Relaxed crystal structures

CuAlTe2 (Pca21), relaxed in r2SCAN+rVV10:
{"group": "Pca2_1", "cell": {"a": 7.094, "b": 7.443, "c": 8.459}, "sites": [["Cu", "4a", 0.8632, 0.3338, 0.247], ["Al", "4a", 0.3462, 0.155, 0.0198], ["Te", "4a", 0.7194, 0.1737, 0.0114], ["Te", "4a", 0.2254, 0.3459, 0.2605]]}

CuAlTe2 (P21/c), relaxed in r2SCAN+rVV10:
{"group": "P2_1/c", "cell": {"a": 7.113, "b": 8.546, "c": 7.383, "beta": 89.89}, "sites": [["Cu", "4e", 0.3528, 0.1384, 0.3978], ["Al", "4e", 0.8541, 0.137, 0.0887], ["Te", "4e", 0.2248, 0.1293, 0.0767], ["Te", "4e", 0.7156, 0.1208, 0.4175]]}

Cu3ScTe3 (Imm2), relaxed in r2SCAN+rVV10:
{"group": "Imm2", "cell": {"a": 4.278, "b": 12.799, "c": 6.126}, "sites": [["Sc", "2a", 0, 0, 0], ["Cu", "2a", 0, 0, 0.5375], ["Cu", "4d", 0, 0.3418, 0.4972], ["Te", "2b", 0, 0.5, 0.7881], ["Te", "4d", 0, 0.1756, 0.7509]]}

CuHTe (P213), relaxed in r2SCAN+rVV10:
{"group": "P2_13", "cell": {"a": 6.295}, "sites": [["Cu", "4a", 0.4534, 0.4534, 0.4534], ["Te", "4a", 0.7747, 0.7747, 0.7747], ["H", "4a", 0.6143, 0.6143, 0.6143]]}

CuAlTe2 (P21/c), relaxed in r2SCAN+rVV10:
{"group": "P2_1/c", "cell": {"a": 7.364, "b": 7.373, "c": 7.381, "beta": 88.65}, "sites": [["Al", "4e", 0.1486, 0.1621, 0.1599], ["Cu", "4e", 0.3477, 0.6433, 0.1521], ["Te", "4e", 0.361, 0.3541, 0.3594], ["Te", "4e", 0.1574, 0.855, 0.3545]]}

CuAlTe2 (P21/c), relaxed in r2SCAN+rVV10:
{"group": "P2_1/c", "cell": {"a": 7.262, "b": 8.272, "c": 7.168, "beta": 91.89}, "sites": [["Cu", "4e", 0.0836, 0.1174, 0.41], ["Al", "4e", 0.872, 0.1367, 0.0907], ["Te", "4e", 0.2387, 0.1292, 0.0829], ["Te", "4e", 0.7192, 0.1139, 0.4197]]}

CuAlTe2 (P-42m), relaxed in r2SCAN+rVV10:
{"group": "P-42m", "cell": {"a": 5.839, "c": 6.207}, "sites": [["Al", "1a", 0, 0, 0], ["Al", "1c", 0, 0, 0.5], ["Cu", "2e", 0.5, 0, 0], ["Te", "4n", 0.2619, 0.2619, 0.2558]]}

CuAlTe2 (Pna21), relaxed in r2SCAN+rVV10:
{"group": "Pna2_1", "cell": {"a": 7.306, "b": 8.469, "c": 6.991}, "sites": [["Al", "4a", 0.0799, 0.1255, 0], ["Cu", "4a", 0.0879, 0.6244, 0.0038], ["Te", "4a", 0.0826, 0.1312, 0.3775], ["Te", "4a", 0.0821, 0.619, 0.3705]]}
